Relaxed structures from a DFT study of interstitial H near the interface of HfO2/SiO2 on Si0.5Ge0.5(001) strained to Si

They can include metastable forms and reference structures, such as a clean host or a free molecule. Learned potentials proposed many of the starting structures, and made any amorphous part.

A periodic cell (Ge80H9Hf66O260Si164, charge -1), relaxed in HSE06:
579
Lattice="10.8885 10.8885 0 -10.8885 10.8885 0 1.0953 -0.3708 38.3968" pbc="T T T"
O -8.05 13.625 0.007
O 2.839 13.625 0.007
O -2.58 8.116 0.056
Si -1.437 9.266 0.145
O -2.581 19.003 0.055
Si -1.438 20.152 0.146
Si 1.958 7.055 0.247
Si -6.873 9.437 0.226
Si 4.019 9.438 0.233
Si -6.869 14.74 0.17
Si 4.019 14.74 0.17
Si 1.956 17.942 0.244
Si 1.591 1.728 0.277
Si -3.683 6.965 0.349
Si 1.591 12.617 0.277
Si -1.793 3.61 0.449
Si -3.424 12.691 0.442
Si 7.464 12.689 0.446
Si -1.793 14.5 0.446
Si -3.684 17.853 0.351
Si 0.193 8.107 1.443
Si 0.192 18.993 1.444
Ge -5.302 8.226 1.522
Ge 5.589 8.225 1.528
Si -8.068 10.976 1.502
Si 2.821 10.977 1.506
Si 3.007 5.481 1.576
Si -2.431 10.925 1.569
Si 8.457 10.921 1.573
Si -5.259 13.636 1.552
Si 5.629 13.637 1.555
Si 3.003 16.37 1.575
Ge 0.058 2.795 1.67
Si -2.593 5.408 1.687
Ge 0.057 13.685 1.668
Si -2.593 16.295 1.687
Si -1.141 6.791 2.931
Ge -9.367 9.518 2.885
Ge 1.521 9.518 2.888
Ge -3.897 9.602 2.937
Ge 6.995 9.597 2.947
Si -6.652 12.268 2.909
Si 4.236 12.27 2.914
Si -1.141 17.677 2.933
Ge 1.532 4.195 2.976
Ge -6.594 6.844 3.016
Ge 4.297 6.841 3.021
Ge 1.528 15.085 2.976
Ge -1.155 1.318 3.102
Ge -3.981 4.096 3.068
Ge -1.157 12.209 3.101
Ge -3.981 14.982 3.067
Si 2.899 2.742 4.303
Si -2.524 8.172 4.285
Si -5.325 10.916 4.34
Si 5.564 10.916 4.343
Si 2.893 13.634 4.304
Si -2.52 19.052 4.296
Si -2.55 2.736 4.413
Si 0.15 5.492 4.401
Si -7.987 8.226 4.354
Si 2.903 8.225 4.356
Ge -10.65 10.84 4.449
Ge 0.236 10.844 4.448
Si -2.551 13.625 4.414
Si 0.147 16.38 4.407
Ge -5.282 5.495 4.49
Ge 5.611 5.49 4.494
Ge 1.593 1.41 5.8
Si -1.186 4.103 5.776
Ge 4.17 4.094 5.794
Ge 1.552 6.843 5.753
Ge -3.852 6.89 5.813
Ge 7.044 6.874 5.825
Ge -1.238 9.509 5.779
Ge 9.655 9.507 5.786
Si -6.639 9.56 5.764
Si 4.252 9.557 5.767
Ge -3.93 12.246 5.755
Ge 6.96 12.246 5.756
Ge 1.587 12.302 5.802
Si -1.192 14.991 5.784
Ge 4.164 14.99 5.793
Ge 1.549 17.736 5.753
Si 0.149 2.741 7.175
Si -2.515 5.464 7.168
Si 2.882 5.503 7.193
Si -5.303 8.214 7.188
Ge 0.163 8.169 7.198
Si 5.594 8.208 7.184
Si -7.954 10.909 7.189
Si -2.557 10.916 7.17
Si 2.931 10.913 7.183
Si 8.333 10.914 7.171
Ge -5.289 13.63 7.18
Si 0.142 13.632 7.183
Ge 5.594 13.634 7.171
Si -2.513 16.338 7.199
Si 2.875 16.397 7.195
Ge 0.164 19.055 7.21
Si -1.213 1.379 8.55
Ge -3.91 4.14 8.566
Ge 1.535 4.115 8.565
Si -6.646 6.834 8.575
Ge -1.217 6.813 8.626
Si 4.255 6.822 8.568
Ge 6.998 9.549 8.581
Ge -9.344 9.571 8.596
Ge -3.894 9.556 8.584
Ge 1.544 9.565 8.585
Ge -6.643 12.279 8.626
Si -1.219 12.263 8.558
Ge 4.244 12.281 8.617
Ge -3.91 15.003 8.603
Ge 1.525 15.014 8.569
Ge -1.218 17.706 8.645
Si 0.093 10.885 9.943
Si 10.976 10.884 9.949
Si 8.322 13.624 9.93
Si 2.926 2.817 9.992
Ge 0.166 5.449 10.038
Si 5.582 5.47 9.985
Si -7.976 8.185 9.982
Si -2.555 8.204 10.018
Si 2.929 8.187 9.954
Si 8.331 8.207 10.035
Ge -5.233 10.934 10.044
Ge 5.651 10.931 10.024
Si -2.56 13.595 9.979
Si 2.92 13.71 9.979
Si 5.577 16.36 9.966
Ge 0.167 16.342 10.061
Ge 1.521 1.379 11.222
Ge 1.525 12.266 11.215
Ge -1.28 4.077 11.391
Si 4.283 4.133 11.434
Ge -3.939 6.815 11.371
Ge 6.929 6.834 11.391
Ge 1.562 6.871 11.395
Ge -6.611 9.526 11.407
Ge 4.286 9.511 11.39
Si -1.225 9.551 11.414
Si 9.636 9.59 11.428
Ge 7.021 12.331 11.442
Ge -1.283 14.971 11.416
Si 4.281 15.029 11.413
Ge 1.539 17.774 11.446
Ge -3.879 12.306 11.517
Si -7.991 10.989 12.638
Si 2.909 10.984 12.612
Ge 0.127 2.633 12.695
Ge 0.152 13.532 12.695
Si -2.61 5.474 12.799
Si 2.939 5.524 12.784
Si 0.144 8.207 12.78
Si 5.589 13.649 12.839
Si -2.615 16.378 12.813
Si 2.969 16.422 12.791
Si 0.093 19.117 12.819
Ge -5.236 8.174 12.9
Ge 5.684 8.243 12.918
Si -2.569 10.832 12.893
Si 8.231 10.853 12.859
Si -5.279 13.689 12.907
Ge 1.529 4.083 13.981
Ge -9.306 9.626 14.033
Ge 1.602 9.621 14.009
Ge 1.602 14.946 13.978
Si -1.217 6.833 14.132
Si -6.672 12.225 14.139
Si 4.249 12.182 14.12
Ge 9.694 12.147 14.21
Ge -1.16 12.158 14.227
Si -1.233 17.699 14.177
Ge 4.144 6.916 14.306
Ge 6.942 15.008 14.281
Ge -3.932 15.083 14.359
Ge 4.191 17.773 14.374
Ge 7.178 9.42 14.496
Ge -3.874 9.524 14.46
Si -0.02 5.225 15.309
Si 2.663 13.375 15.344
Si 0.035 16.066 15.275
Si 2.604 2.525 15.358
Si 5.133 10.415 15.401
Si 0.51 0.21 15.512
Si -2.2 2.972 15.456
Si -7.645 8.804 15.505
Si 3.279 8.836 15.482
Si -5.853 10.457 15.483
Si 0.544 11.09 15.495
Si -2.18 13.857 15.468
Si -5.045 5.767 15.639
Si 5.744 5.871 15.652
Si -2.64 7.831 15.753
O 1.512 1.44 15.905
O -1.1 4.115 15.907
O 1.552 12.306 15.888
O -0.95 14.865 15.867
O 6.734 7.122 16.045
O -3.841 6.779 16.069
Si -2.519 17.961 16.128
H 0.72 5.869 16.416
H 0.731 16.718 16.409
H -2.374 16.55 16.588
O 3.083 3.31 16.703
O 3.126 14.145 16.705
H 5.288 10.913 16.803
O -2.709 13.122 16.83
O 8.171 13.114 16.812
O 0.334 10.293 16.917
H -5.604 10.927 16.877
O 0.333 21.184 16.936
O 2.52 8.722 16.97
O 2.495 19.579 16.991
O 5.122 5.415 17.083
O 5.166 16.268 17.066
O -1.944 8.055 17.236
O -1.931 18.819 17.404
Si 1.315 9.376 17.845
Si 1.319 20.287 17.873
Si 2.625 3.384 18.249
Si 2.661 14.202 18.249
O -0.825 5.906 18.327
Si -2.98 13.633 18.333
Si 7.911 13.593 18.327
O 6.524 14.419 18.294
O -4.368 14.462 18.274
O 1.11 3.994 18.378
O 1.147 14.796 18.404
Si 5.34 4.655 18.471
Si -1.062 7.497 18.488
O 0.373 8.233 18.499
Si 5.354 15.512 18.465
O -0.633 16.794 18.464
Si -0.982 18.357 18.63
O 0.397 19.189 18.616
O -1.608 3.457 18.801
O -1.602 14.376 18.802
O 2.738 12.724 18.875
O -8.182 12.797 18.873
O 3.854 4.196 18.956
Si -0.343 4.487 18.957
O -8.85 10.275 19.028
O 3.875 15.04 18.951
Si -0.276 15.32 19.013
O 1.971 10.225 19.06
O -3.363 12.412 19.299
O 7.552 12.357 19.28
O -4.935 5.569 19.637
O 5.951 5.583 19.654
Si -8.767 11.668 19.842
O -1.825 7.76 19.931
Si 2.107 11.626 19.855
O -1.782 18.596 20.047
O 0.618 1.282 20.22
O 0.618 12.174 20.241
O -4.176 10.092 20.301
O 6.745 10.055 20.321
O -0.129 4.713 20.534
Si -3.305 11.449 20.577
Si 7.602 11.423 20.579
O -0.076 15.481 20.6
O -1.713 11.148 20.78
O 9.192 11.137 20.805
Si -4.477 5.185 21.141
O -7.895 11.51 21.188
O 2.974 11.47 21.205
Si -4.469 16.073 21.151
Si -0.433 1.035 21.392
O -3.033 4.533 21.422
Si -0.45 11.916 21.395
O -3.019 15.432 21.421
Si -1.647 7.986 21.529
Hf -4.846 8.801 21.611
Hf 6.051 8.784 21.631
Si -1.64 18.861 21.63
O -4.477 6.659 21.839
O -5.564 15.04 21.79
O 5.31 15.051 21.784
O 6.417 6.649 21.866
O -0.484 8.937 21.935
O 3.303 5.766 22.009
O -3.768 12.104 21.972
O 7.121 12.094 21.961
O 3.279 16.655 22.01
O -0.515 19.854 22.031
Hf -1.134 4.467 22.143
O -0.805 2.414 22.237
O -6.688 8.233 22.213
O 4.204 8.233 22.237
Hf -1.137 15.33 22.178
O -2.993 8.555 22.349
O -0.828 13.28 22.263
O -1.533 6.573 22.38
O 7.885 8.534 22.417
O 2.882 3.163 22.509
Si 3.929 4.373 22.536
O 1.605 7.705 22.482
O 2.883 14.043 22.518
Si 3.917 15.265 22.535
O -1.508 17.448 22.469
O 1.602 18.616 22.487
O 0.248 0.298 22.666
Si 3.064 7.192 22.712
O 0.203 11.159 22.672
Si 3.059 18.09 22.704
O 5.471 10.249 22.908
O -5.411 10.251 22.906
Hf -7.718 11.942 23.101
Hf 3.169 11.927 23.112
O 0.426 4.813 23.479
Hf 0.74 9.232 23.456
O 0.421 15.688 23.5
Hf 0.759 20.143 23.49
Hf -3.27 6.635 23.644
O -8.228 9.974 23.613
O 2.636 9.959 23.62
Hf -3.279 17.511 23.688
Hf 6.622 11.737 23.847
Hf -4.269 11.74 23.855
O -5.963 12.823 23.904
O 4.932 12.822 23.901
O 1.633 1.834 24.074
O 1.62 12.708 24.062
O 3.878 4.601 24.191
O -4.378 5.013 24.159
O 3.876 15.495 24.189
O -4.388 15.885 24.175
Hf -0.406 1.556 24.279
O -1.996 4.871 24.271
Hf -0.414 12.426 24.292
O 8.449 12.876 24.334
O -2.002 15.743 24.313
O 3.386 7.209 24.385
O -4.963 7.609 24.381
O 5.916 7.6 24.407
O -2.447 12.866 24.355
O 3.392 18.108 24.377
Hf 1.88 3.842 24.513
Hf -6.393 9.197 24.456
Hf 4.488 9.192 24.456
Hf 1.88 14.718 24.518
O 0.612 7.83 24.991
O 0.619 18.724 25.004
Hf -0.428 6.036 25.059
O -2.123 7.443 25.107
O -0.213 10.603 25.069
O 10.685 10.623 25.067
Hf -0.427 16.928 25.065
O -2.123 18.33 25.133
O -4.628 10.158 25.227
O 6.258 10.159 25.226
Hf 5.075 5.914 25.338
Hf 7.541 14.5 25.344
Hf 5.083 16.812 25.321
O -7.136 11.226 25.416
O 3.75 11.225 25.399
Hf -3.355 14.491 25.365
O 0.148 3.074 25.592
O 0.155 13.948 25.601
O 1.409 5.489 25.793
O 1.413 16.377 25.794
O -4.287 12.566 25.865
O 6.616 12.569 25.855
Hf -6.322 13.078 26.042
Hf 4.579 13.079 26.034
O 2.748 3.018 26.233
O 2.755 13.893 26.231
Hf 2.191 7.322 26.344
O -5.271 14.896 26.286
O 5.626 14.899 26.263
Hf 2.199 18.207 26.346
O -7.141 8.779 26.357
O 3.744 8.778 26.358
O -4.154 6.274 26.663
O 6.737 6.265 26.672
O 3.786 6.031 26.849
O 3.796 16.917 26.841
O -1.069 6.001 26.935
O -2.246 9.767 26.853
O 8.651 9.771 26.856
O -1.059 16.888 26.946
Hf -2.551 7.582 27.107
Hf 8.34 7.581 27.125
Hf -0.326 10.424 27.122
Hf 10.568 10.434 27.123
Hf -4.026 10.649 27.088
Hf 6.868 10.648 27.082
O 1.497 0.777 27.192
O -2.864 3.758 27.24
O 1.319 9.121 27.205
Hf -7.83 10.473 27.247
Hf 3.058 10.474 27.239
O 1.491 11.659 27.188
O 1.32 20.013 27.209
O -2.867 14.642 27.258
O -0.92 1.46 27.376
O -0.926 12.34 27.378
Hf 0.974 2.715 27.492
Hf 0.974 13.596 27.496
O -6.163 11.797 27.69
O 4.732 11.79 27.677
O -4.353 8.829 27.893
O 6.542 8.829 27.893
Hf -4.34 4.92 28.226
Hf -4.342 15.807 28.241
O -0.875 7.939 28.346
O 1.976 6.904 28.402
O 1.985 17.794 28.402
O -0.877 18.824 28.361
O -0.466 3.918 28.531
O -3.592 12.028 28.519
O 7.298 12.032 28.512
O -0.465 14.798 28.537
O 2.275 3.79 28.655
Hf -1.978 13.383 28.717
Hf 8.91 13.391 28.71
O 2.276 14.676 28.652
Hf 3.414 5.472 28.83
O -5.948 14.579 28.821
O 4.945 14.573 28.798
Hf 3.418 16.356 28.824
O -2.826 6.177 28.874
O -2.825 17.061 28.886
Hf -0.895 5.862 29.075
Hf -0.893 16.743 29.082
O -5.633 6.398 29.178
O 5.253 6.404 29.181
O -8.08 9.718 29.211
O 2.809 9.72 29.204
O -0.231 10.328 29.203
O 10.66 10.331 29.2
Hf 0.869 8.512 29.308
Hf 0.869 19.398 29.311
Hf -5.258 12.772 29.538
Hf 5.631 12.773 29.531
O 0.956 1.87 29.689
Hf -5.086 8.336 29.72
Hf 5.801 8.341 29.72
O 0.957 12.754 29.687
O -3.555 14.349 29.747
O 7.333 14.356 29.738
O -5.446 10.489 29.985
O 5.441 10.492 29.982
O -7.124 12.399 30.232
O 3.765 12.4 30.224
O 0.208 6.94 30.441
O 0.219 17.82 30.443
Hf 2.39 2.972 30.533
Hf 2.39 13.86 30.532
O -1.582 12.759 30.605
O 9.303 12.762 30.598
O 2.925 5.111 30.71
O -3.474 8.215 30.702
O 7.412 8.219 30.702
O 2.933 15.994 30.706
Hf -7.24 10.371 30.856
Hf 3.645 10.372 30.852
Hf 0.039 11.372 30.915
Hf 10.926 11.375 30.914
O -1.313 4.65 31.079
O -1.313 15.537 31.083
O -6.439 8.484 31.225
O 4.446 8.487 31.223
O 0.938 9.358 31.216
O 0.928 20.245 31.217
O -5.003 13.386 31.579
O 5.885 13.39 31.572
Hf -2.926 14.128 31.735
Hf 7.962 14.129 31.728
O 1.978 0.844 31.929
O 1.982 11.736 31.927
O 1.096 3.686 31.99
O 1.096 14.576 31.988
Si -0.273 4.493 32.294
Si -3.14 8.404 32.268
Si 7.748 8.405 32.268
Si -0.272 15.381 32.296
O 3.54 3.388 32.391
O -3.781 4.922 32.414
O 3.539 14.274 32.391
O -3.782 15.81 32.417
O -1.683 7.84 32.524
Hf 0.306 7.864 32.474
O -1.684 18.727 32.522
Hf 0.305 18.75 32.475
O 2.431 7.215 32.588
O -3.387 9.947 32.649
O -0.976 10.981 32.607
O 9.911 10.988 32.606
O 2.431 18.103 32.587
O 7.502 9.948 32.651
Hf 2.547 5.188 32.789
Si -6.03 13.488 32.845
Si 4.861 13.489 32.842
Hf 2.549 16.076 32.785
O 0.385 5.809 32.941
O 0.386 16.696 32.944
O -7.64 9.84 33.025
O 3.249 9.842 33.025
O -3.043 12.588 32.958
O 7.842 12.591 32.954
O -4.347 7.588 33.082
O 6.541 7.588 33.081
O -6.608 12.008 33.206
O 4.285 12.008 33.204
O 4.765 5.954 33.271
Hf -6.796 7.953 33.288
Hf 4.091 7.954 33.288
Si -2.444 11.131 33.255
Si 8.443 11.136 33.254
Si -8.115 11.361 33.318
Si 2.778 11.363 33.317
O 4.766 16.841 33.27
O -1.082 3.578 33.396
Si -4.476 5.939 33.422
Si 6.412 5.94 33.422
O -1.081 14.464 33.397
O -5.437 14.203 34.182
O 5.453 14.203 34.18
O 0.321 8.716 34.263
O 0.319 19.604 34.263
O 1.945 0.776 34.629
O 1.947 11.668 34.627
O 2.473 5.212 34.746
O 2.475 16.099 34.742
O -3.671 5.843 34.834
O -3.674 16.733 34.836
O -2.598 10.953 34.876
O 8.29 10.958 34.875
Si -0.875 3.426 35.059
O 3.453 7.622 35.142
Si -0.875 14.313 35.06
O 3.452 18.508 35.141
O 0.646 2.871 35.408
O 0.646 13.759 35.409
O -1.222 4.907 35.584
O -1.599 7.457 35.575
O -2.073 13.388 35.579
O 8.815 13.392 35.579
O -1.226 15.794 35.584
O -1.6 18.344 35.575
O 3.506 2.526 35.654
Si -0.107 8.137 35.698
O 3.507 13.416 35.653
Si -5.759 13.676 35.709
Si 5.131 13.678 35.708
Si -0.108 19.024 35.698
Si 1.98 1.939 35.769
Si -2.369 6.051 35.795
Si 2.476 6.463 35.766
O -4.671 12.452 35.825
O 6.218 12.455 35.826
Si 1.981 12.828 35.768
Si -2.371 16.939 35.796
Si 2.475 17.348 35.764
Si -3.06 12.129 35.881
Si 7.829 12.132 35.883
O 0.97 6.987 36.046
O 0.969 17.873 36.043
O -0.055 9.208 36.946
O -0.055 20.094 36.947
O -5.43 14.666 36.961
O 5.458 14.668 36.961
O 1.897 1.228 37.217
O 2.888 5.895 37.229
O 1.899 12.115 37.216
O 2.886 16.78 37.227
O -2.98 5.96 37.291
O -2.982 16.848 37.293
H -5.187 9.617 37.374
H 5.706 9.619 37.382
O -2.748 11.678 37.385
O 8.143 11.68 37.386
H -0.243 3.655 37.506
H -0.241 14.549 37.505
O -6.9 7.95 38.213
O 3.992 7.951 38.217
